Relaxed structures: Cmc21 WP2(010) on P63/mmc Co(10-11)

3 cells of WP2(010) on 4 of Co(10-11), with [001] along [1-210]; the film is strained by −0.8% and −4.6% in the plane and +1.4% along its normal. The learned potential PET-MAD placed the film on the substrate, for up to three pairs of terminations. DFT then relaxed up to 6 Å on each side of the interface, with the rest of the substrate held and the rest of the film rigid, and the same atoms of each slab alone.

The interface (56 Co, 36 P and 18 W atoms), relaxed in r2SCAN+rVV10:
110
Lattice="-4.9325 0 0 0 -9.0737 0 0 0 43.2" pbc="T T F"
Co -3.699 -5.485 7.043
Co -1.233 -5.485 7.043
Co -2.466 -0.949 7.043
Co 0 -0.949 7.043
Co -2.466 -7.586 7.357
Co 0 -7.586 7.357
Co -3.699 -3.049 7.357
Co -1.233 -3.049 7.357
Co -3.699 -9.017 8.927
Co -1.233 -9.017 8.927
Co -2.466 -4.48 8.927
Co 0 -4.48 8.927
Co -3.699 -6.581 9.241
Co -1.233 -6.581 9.241
Co -2.466 -2.044 9.241
Co 0 -2.044 9.241
Co -2.466 -8.011 10.811
Co 0 -8.011 10.811
Co -3.699 -3.474 10.811
Co -1.233 -3.474 10.811
Co -2.466 -5.575 11.125
Co 0 -5.575 11.125
Co -3.699 -1.038 11.125
Co -1.233 -1.038 11.125
Co -3.699 -7.006 12.696
Co -1.233 -7.006 12.696
Co -2.466 -2.469 12.696
Co 0 -2.469 12.696
Co -3.699 -4.57 13.01
Co -1.233 -4.57 13.01
Co -2.466 -0.033 13.01
Co 0 -0.033 13.01
Co -4.924 -6.002 14.564
Co -2.47 -6.001 14.561
Co -3.693 -1.482 14.602
Co -1.226 -1.48 14.591
Co -3.693 -8.14 14.879
Co -1.225 -8.113 14.877
Co -4.917 -3.569 14.914
Co -2.463 -3.56 14.91
Co -1.224 -5.002 16.412
Co -3.694 -5.005 16.518
Co -4.921 -0.471 16.488
Co -2.449 -0.461 16.454
Co -4.892 -7.101 16.723
Co -2.484 -7.101 16.715
Co -1.214 -2.566 16.815
Co -3.7 -2.531 16.838
Co -3.636 -8.513 18.344
Co -1.223 -8.428 18.293
Co -2.424 -4.082 18.3
Co -0.037 -4.062 18.344
Co -1.197 -6.111 18.495
Co -2.364 -1.452 18.695
Co -3.523 -6.22 18.775
Co -0.044 -1.461 18.772
P -3.655 -2.91 19.627
P -0.15 -8.769 20.19
P -0.118 -5.508 20.302
W -3.625 -7.228 21.473
W -3.603 -1.249 21.468
W -3.495 -4.202 21.621
P -1.484 -2.663 21.61
P -1.767 -8.79 21.656
P -1.712 -5.762 21.717
P -4.169 -8.761 23.303
P -4.104 -2.686 23.348
P -4.167 -5.787 23.371
W -1.142 -7.263 23.564
W -1.105 -4.222 23.582
W -1.134 -1.196 23.561
P -2.629 -8.77 24.81
P -2.599 -5.742 24.828
P -2.581 -2.709 24.836
P -0.156 -7.269 25.885
P -0.156 -4.244 25.885
P -0.156 -1.219 25.885
W -3.611 -8.752 27.119
W -3.611 -5.727 27.119
W -3.611 -2.703 27.119
P -1.708 -7.231 27.365
P -1.708 -4.207 27.365
P -1.708 -1.182 27.365
P -4.171 -7.232 28.98
P -4.171 -4.207 28.98
P -4.171 -1.183 28.98
W -1.142 -8.755 29.224
W -1.142 -5.73 29.224
W -1.142 -2.705 29.224
P -2.618 -7.275 30.46
P -2.618 -4.25 30.46
P -2.618 -1.226 30.46
P -0.117 -8.768 31.516
P -0.117 -5.744 31.516
P -0.117 -2.719 31.516
W -3.598 -7.259 32.791
W -3.598 -4.235 32.791
W -3.598 -1.21 32.791
P -1.693 -8.771 32.951
P -1.693 -5.746 32.951
P -1.693 -2.722 32.951
W -1.143 -7.259 34.736
W -1.143 -4.234 34.736
W -1.143 -1.21 34.736
P -4.142 -8.768 34.774
P -4.142 -5.743 34.774
P -4.142 -2.718 34.774
P -2.459 -8.769 36.2
P -2.459 -5.744 36.2
P -2.459 -2.719 36.2

The strained slab of Cmc21 WP2(010) alone (36 P and 18 W atoms), relaxed in r2SCAN+rVV10:
54
Lattice="-4.9325 0 0 0 -9.0737 0 0 0 30.24" pbc="T T F"
P -0.011 -8.764 7.092
P -0.011 -5.74 7.092
P -0.011 -2.715 7.092
W -3.596 -7.252 8.519
W -3.596 -4.227 8.519
W -3.596 -1.202 8.519
P -1.642 -8.764 8.605
P -1.642 -5.739 8.605
P -1.642 -2.714 8.605
P -4.113 -8.764 10.315
P -4.113 -5.74 10.315
P -4.113 -2.715 10.315
W -1.09 -7.252 10.514
W -1.09 -4.228 10.514
W -1.09 -1.203 10.514
P -2.565 -8.763 11.776
P -2.565 -5.738 11.776
P -2.565 -2.713 11.776
P -0.121 -7.267 12.834
P -0.121 -4.243 12.834
P -0.121 -1.218 12.834
W -3.577 -8.751 14.068
W -3.577 -5.726 14.068
W -3.577 -2.701 14.068
P -1.674 -7.23 14.313
P -1.674 -4.205 14.313
P -1.674 -1.181 14.313
P -4.137 -7.231 15.928
P -4.137 -4.206 15.928
P -4.137 -1.181 15.928
W -1.108 -8.753 16.172
W -1.108 -5.729 16.172
W -1.108 -2.704 16.172
P -2.583 -7.274 17.409
P -2.583 -4.249 17.409
P -2.583 -1.224 17.409
P -0.083 -8.767 18.465
P -0.083 -5.742 18.465
P -0.083 -2.718 18.465
W -3.563 -7.258 19.74
W -3.563 -4.234 19.74
W -3.563 -1.209 19.74
P -1.658 -8.77 19.9
P -1.658 -5.745 19.9
P -1.658 -2.72 19.9
P -4.108 -8.766 21.723
W -1.108 -7.258 21.684
P -4.108 -5.742 21.723
W -1.108 -4.233 21.684
P -4.108 -2.717 21.723
W -1.108 -1.209 21.684
P -2.425 -8.767 23.148
P -2.425 -5.743 23.148
P -2.425 -2.718 23.148
